Relaxed structures from a DFT study of the aqueous cleavage of the In-O bond of In(OH)F(H2O)-OIn(OH)2(H2O) (a cluster model of In2O3) by water; 3 further explicit waters, hydrolysis

They can include metastable forms and fragments. Learned potentials proposed many of the starting structures.

The reactants' complex (1 F, 15 H, 2 In and 10 O atoms, singlet), relaxed in B3LYP-D4 in a continuum of water:
28
pbc="F F F"
O -1.087 -0.324 3.03
In -0.277 -1.715 1.713
O -0.719 -3.703 1.828
O 1.742 -1.236 1.481
O -0.73 -0.784 -0.135
In -0.411 1.355 -0.444
O -2.002 1.356 -1.829
O -1.624 1.661 1.446
F -0.035 3.394 -0.536
O 1.125 0.819 -2.004
O 1.412 1.277 0.896
O -0.739 0.341 -3.925
O 2.494 -1.312 -1.108
H -1.853 -0.685 3.502
H -1.432 -3.836 2.472
H 2.31 -1.528 2.21
H -1.421 2.495 1.901
H -2.3 2.263 -1.997
H -1.453 0.915 2.122
H 2.293 -1.348 -0.134
H 1.659 0.025 -1.712
H 0.613 0.542 -2.807
H 1.281 1.801 1.703
H 1.635 0.339 1.203
H -1.331 0.707 -3.199
H -1.004 -0.585 -4.031
H 3.455 -1.204 -1.168
H -1.602 -1.031 -0.479

The products' complex (1 F, 15 H, 2 In and 10 O atoms, singlet), relaxed in B3LYP-D4 in a continuum of water:
28
pbc="F F F"
O 1.378 -2.448 -1.249
In 1.482 -0.401 -1.616
O 1.915 0.404 0.273
O 2.711 0.22 -3.143
O -0.436 0.335 -2.029
In -1.642 0.756 1.37
O -3.509 0.503 2.151
O 0.069 -0.504 1.826
F -0.821 2.188 2.65
O -1.132 2.105 -0.281
O -2.115 -0.717 -0.284
O -0.525 -2.776 0.519
O 1.148 2.946 0.883
H 1.258 -2.934 -2.079
H 2.815 0.172 0.548
H 3.547 -0.27 -3.107
H -0.1 -1.426 1.493
H -3.614 1.074 2.928
H 0.861 -0.165 1.27
H 0.635 2.795 1.705
H -0.851 1.537 -1.074
H -0.306 2.587 0.002
H -1.736 -1.595 -0.03
H -1.563 -0.431 -1.072
H -0.604 -3.688 0.835
H 0.203 -2.759 -0.181
H 1.528 2.054 0.671
H -0.597 0.441 -2.979
